Relaxed structures from a DFT study of N on O's site in amorphous InGaZnO4 (cooled at 270 K/ps)

They can include metastable forms and reference structures, such as a clean host or a free molecule. Learned potentials proposed many of the starting structures, and made any amorphous part.

A periodic cell (Ga24In24NO95Zn24, charge -1), relaxed in HSE06:
168
Lattice="13.0612 0 0 0 13.0612 0 0 0 13.0612" pbc="T T T"
In 2.188 12.227 0.039
Ga 1.274 2.58 0.27
O 2.142 4.273 0.252
O 9.52 6.008 0.361
O 10.661 13.023 0.401
O 10.707 10.101 0.53
O 12.566 1.855 0.599
Ga 6.532 3.952 0.564
In 7.582 7.035 0.55
O 3.464 10.771 0.671
Ga 11.759 11.567 0.661
O 8.486 8.896 0.878
In 11.449 6.118 1.106
O 5.704 8.466 1.175
O 7.745 12.103 1.246
O 5.128 4.103 1.722
In 6.909 10.206 1.69
O 7.86 3.845 1.848
O 11.833 7.965 1.823
In 5.685 0.036 1.949
Ga 11.517 1.004 1.921
O 2.162 12.675 2.074
O 1.692 2.677 2.156
In 3.146 4.415 2.22
O 11.409 4.435 2.233
In 10.032 9.122 2.288
O 12.109 12.274 2.384
Zn 8.613 0.013 2.634
O 4.354 1.464 2.628
O 9.832 1.571 2.583
Zn 9.63 3.623 2.553
O 6.904 6.674 2.585
O 3.366 8.378 2.645
O 5.34 11.191 2.635
O 1.107 10.135 2.742
In 3.346 10.464 2.731
Ga 2.587 1.236 2.822
O 1.411 5.412 2.844
Ga 5.111 7.607 2.785
Zn 6.581 4.809 3.007
Ga 12.923 8.857 3.007
In 0.088 3.796 3.162
O 8.239 10.026 3.346
O 6.945 0.669 3.498
O 12.314 1.811 3.506
O 4.233 6.091 3.484
In 0.832 12.012 3.552
O 11.446 9.731 3.834
O 9.541 7.737 3.874
Zn 7.686 7.981 3.903
In 2.278 7.035 3.95
Zn 4.899 2.541 4.186
O 5.864 8.592 4.186
O 0.38 7.728 4.303
O 1.733 0.819 4.415
O 3.289 3.626 4.356
O 9.439 12.517 4.372
Zn 11.093 11.555 4.496
O 2.905 11.349 4.624
O 9.686 3.629 4.662
O 6.208 4.012 4.716
In 9.815 1.494 4.758
Ga 13.058 1.486 5.249
Ga 10.435 8.654 5.178
In 8.142 10.899 5.242
O 12.673 12.508 5.199
Ga 6.58 0.604 5.3
O 0.092 3.556 5.281
In 4.614 5.292 5.441
O 4.823 1.094 5.525
Zn 7.951 3.733 5.605
O 2.491 5.891 5.778
O 2.637 8.494 5.79
O 7.999 1.688 5.918
Zn 11.232 3.817 5.945
O 10.025 10.321 5.91
In 3.018 0.193 6.041
Ga 5.712 8.628 6.016
In 2.08 3.803 6.112
Zn 12.993 8.098 6.105
Ga 3.023 10.219 6.104
O 11.328 1.71 6.206
O 11.182 7.45 6.24
O 6.833 12.101 6.219
O 7.511 9.086 6.351
O 5.565 6.866 6.471
O 1.525 1.645 6.739
O 4.76 10.059 6.711
Zn 0.057 11.711 6.902
O 1.998 11.526 7.045
O 4.146 4.048 7.095
Ga 2.482 7.194 7.14
O 12.464 9.876 7.181
O 7.774 4.432 7.376
O 10.738 4.657 7.608
O 0.736 7.419 7.698
Zn 5.624 11.534 7.678
Zn 10.67 10.787 7.754
Zn 7.978 1.378 7.909
Zn 5.985 3.888 7.869
Zn 10.849 6.66 7.913
O 4.038 12.857 8.024
O 1.398 4.087 8.137
Ga 8.117 8.714 8.078
O 6.216 2 8.216
O 11.857 12.357 8.224
In 10.979 1.214 8.313
O 9.18 13.031 8.408
Zn 5.446 6.808 8.47
O 9.084 7.224 8.462
Ga 1.27 2.143 8.557
Ga 9.142 4.337 8.579
N 3.518 6.769 8.577
O 9.122 10.123 8.68
Ga 4.666 1.364 8.811
O 12.522 2.52 8.787
Zn 12.543 4.465 8.777
In 0.505 9.195 8.768
O 9.347 2.523 8.965
O 6.531 8.381 9.044
O 2.552 9.545 9.033
In 3.253 4.717 9.087
In 2.448 11.661 9.172
O 3.185 2.462 9.322
O 5.486 4.97 9.438
O 1.401 0.513 9.53
O 6.3 11.552 9.483
O 11.772 6.047 9.581
In 8.343 11.732 9.772
Zn 12.705 12.707 10.046
O 0.545 10.993 10.108
O 8.659 5.042 10.294
In 2.898 7.709 10.311
Zn 8.978 7.034 10.365
O 5.015 0.933 10.585
O 11.388 0.877 10.732
O 2.111 5.693 10.699
O 13.042 8.514 10.669
Zn 9.423 1.736 10.786
Zn 2.856 1.177 10.87
Zn 6.672 4.778 10.861
Ga 6.272 8.686 10.851
Ga 11.983 7.09 11.047
O 3.135 12.034 11.13
O 8.041 0.474 11.287
O 4.741 7.771 11.339
In 5.192 11.906 11.262
O 10.402 7.936 11.43
O 9.006 10.908 11.548
O 7.831 8.05 11.59
Ga 0.788 9.888 11.619
O 0.366 3.253 11.668
Ga 6.423 1.304 11.757
Ga 11.89 2.213 11.939
O 6.725 3.032 12.042
O 10.235 2.996 12.004
Ga 1.092 4.986 11.988
O 2.262 8.861 11.978
O 5.837 10.123 11.972
Zn 9.432 4.666 12.104
Ga 9.444 9.292 12.275
O 12.659 6.047 12.442
O 6.699 5.505 12.641
O 2.25 1.186 12.655
O 0.318 11.211 12.839
Zn 8.944 12.412 12.788
O 5.601 0.167 12.946
In 4.156 9.048 12.913
